Relaxed structures from a DFT study of gaseous InEt2; name: diethylindium

They can include metastable forms and fragments. An ion may have rearranged or come apart. Learned potentials proposed many of the starting structures.

The neutral form of InEt2 (4 C, 10 H and 1 In atoms, doublet), relaxed in ωB97X-D3(BJ):
15
pbc="F F F"
In -0.906 -0.027 1.1
C 2.189 -0.324 0.938
C 1.088 -0.228 1.999
H 3.195 -0.409 1.387
H 2.053 -1.202 0.285
H 2.203 0.561 0.28
H 1.243 0.643 2.659
H 1.086 -1.112 2.658
C -2.336 0.32 -1.733
C -0.957 0.228 -1.081
H -2.916 1.171 -1.338
H -2.936 -0.586 -1.546
H -2.272 0.449 -2.828
H -0.376 -0.617 -1.493
H -0.357 1.134 -1.287

The cation of InEt2 (4 C, 10 H and 1 In atoms, charge +1, singlet), relaxed in ωB97X-D3(BJ):
15
pbc="F F F"
In 0.007 0.072 0.007
C 2.628 -0.459 1.501
C 1.135 -0.21 1.761
H 3.148 -0.596 2.461
H 2.804 -1.366 0.904
H 3.111 0.388 0.989
H 0.971 0.688 2.379
H 0.667 -1.054 2.295
C -2.64 0.331 -1.514
C -1.122 0.351 -1.746
H -2.97 1.132 -0.835
H -2.988 -0.631 -1.106
H -3.158 0.484 -2.473
H -0.804 -0.44 -2.446
H -0.787 1.31 -2.177

The anion of InEt2 (4 C, 10 H and 1 In atoms, charge -1, singlet), relaxed in ωB97X-D3(BJ):
15
pbc="F F F"
In 0.741 -1.068 0.024
C -1.35 -1.179 2.527
C -0.957 -0.294 1.342
H -1.663 -2.184 2.188
H -0.491 -1.345 3.204
H -2.178 -0.781 3.154
H -0.654 0.714 1.694
H -1.829 -0.127 0.676
C 1.632 0.773 -2.518
C 0.639 0.751 -1.354
H 1.502 -0.11 -3.17
H 2.675 0.725 -2.153
H 1.564 1.668 -3.174
H -0.403 0.809 -1.731
H 0.773 1.646 -0.712
